Relaxed surfaces of MgTi2N3 (Immm)

Miller indices refer to the conventional cell with roughly a = 3.0 Å, b = 9.0 Å, c = 4.2 Å. A slab's termination, or an adsorbate's site, needn't be the most stable one. Unless it was free, the lattice is the bulk crystal's, which may come from another functional.

A (001) slab (4 Mg, 12 N and 8 Ti atoms), relaxed in RPBE:
24
Lattice="3.0306 0 0 0 9.1737 0 0 0 21.1138" pbc="T T F"
Mg 0 0 7.269
N 1.515 1.645 7.333
N 1.515 4.587 7.302
N 1.515 7.528 7.333
Ti 0 3.055 7.5
Ti 0 6.119 7.5
N 0 0 9.467
Ti 1.515 1.471 9.49
N 0 3.013 9.463
Mg 1.515 4.587 9.496
N 0 6.161 9.463
Ti 1.515 7.702 9.49
Mg 0 0 11.618
Ti 0 3.115 11.624
N 1.515 4.587 11.647
Ti 0 6.058 11.624
N 1.515 1.574 11.65
N 1.515 7.599 11.65
Ti 1.515 1.532 13.614
Ti 1.515 7.641 13.614
N 0 0 13.812
N 0 2.942 13.78
Mg 1.515 4.587 13.845
N 0 6.232 13.78

A (001) slab with H added as an adsorbate (1 H, 8 Mg, 24 N and 16 Ti atoms), relaxed in RPBE with the first 24 atoms held:
49
Lattice="6.0612 0 0 0 9.1737 0 0 0 21.1138" pbc="T T F"
Mg 0 0 6.019
Mg 3.031 0 6.019
N 1.515 1.645 6.083
N 4.546 1.645 6.083
N 1.515 4.587 6.052
N 4.546 4.587 6.052
N 1.515 7.528 6.083
N 4.546 7.528 6.083
Ti 0 3.055 6.25
Ti 3.031 3.055 6.25
Ti 0 6.119 6.25
Ti 3.031 6.119 6.25
N 0 0 8.217
N 3.031 0 8.217
Ti 1.515 1.471 8.24
Ti 4.546 1.471 8.24
N 0 3.013 8.213
N 3.031 3.013 8.213
Mg 1.515 4.587 8.246
Mg 4.546 4.587 8.246
N 0 6.161 8.213
N 3.031 6.161 8.213
Ti 1.515 7.702 8.24
Ti 4.546 7.702 8.24
Ti 0 3.109 10.272
Mg 3.031 9.162 10.349
N 1.515 1.565 10.413
N 4.546 1.565 10.413
Ti 3.031 3.107 10.375
N 1.504 4.569 10.402
N 4.557 4.569 10.402
Ti 0 6.052 10.366
Ti 3.031 6.058 10.376
N 1.516 7.597 10.398
N 4.546 7.597 10.398
Mg 0 9.173 10.366
Ti 1.567 1.472 12.364
Ti 4.494 1.472 12.364
Ti 1.497 7.64 12.359
Ti 4.564 7.64 12.359
N 3.031 2.92 12.53
N 0 6.228 12.524
N 3.031 6.221 12.533
N 3.031 0.013 12.557
Mg 1.534 4.611 12.59
Mg 4.527 4.611 12.59
N 0 9.156 12.574
N 0 2.992 12.853
H 0 2.964 13.887

A (001) slab with H added as an adsorbate (1 H, 8 Mg, 24 N and 16 Ti atoms), relaxed in RPBE with the first 24 atoms held:
49
Lattice="6.0612 0 0 0 9.1737 0 0 0 21.1138" pbc="T T F"
Mg 0 0 6.019
Mg 3.031 0 6.019
N 1.515 1.645 6.083
N 4.546 1.645 6.083
N 1.515 4.587 6.052
N 4.546 4.587 6.052
N 1.515 7.528 6.083
N 4.546 7.528 6.083
Ti 0 3.055 6.25
Ti 3.031 3.055 6.25
Ti 0 6.119 6.25
Ti 3.031 6.119 6.25
N 0 0 8.217
N 3.031 0 8.217
Ti 1.515 1.471 8.24
Ti 4.546 1.471 8.24
N 0 3.013 8.213
N 3.031 3.013 8.213
Mg 1.515 4.587 8.246
Mg 4.546 4.587 8.246
N 0 6.161 8.213
N 3.031 6.161 8.213
Ti 1.515 7.702 8.24
Ti 4.546 7.702 8.24
N 1.515 1.628 10.316
Mg 0.025 0.037 10.385
Mg 3.005 0.037 10.385
N 4.546 1.59 10.414
Ti 0.037 3.102 10.428
Ti 2.994 3.102 10.428
N 1.515 4.585 10.409
N 4.546 4.591 10.393
Ti 3.036 6.072 10.372
Ti 6.056 6.072 10.372
N 1.515 7.606 10.4
N 4.546 7.617 10.397
Ti 4.546 1.554 12.378
Ti 1.515 7.617 12.368
Ti 4.546 7.655 12.357
N 3.053 2.954 12.49
N 6.038 2.954 12.49
N 0.001 6.236 12.522
N 3.03 6.236 12.522
N 0.007 0.004 12.573
N 3.024 0.004 12.573
Mg 1.515 4.575 12.625
Mg 4.546 4.604 12.592
Ti 1.515 1.458 12.694
H 1.515 1.663 14.439
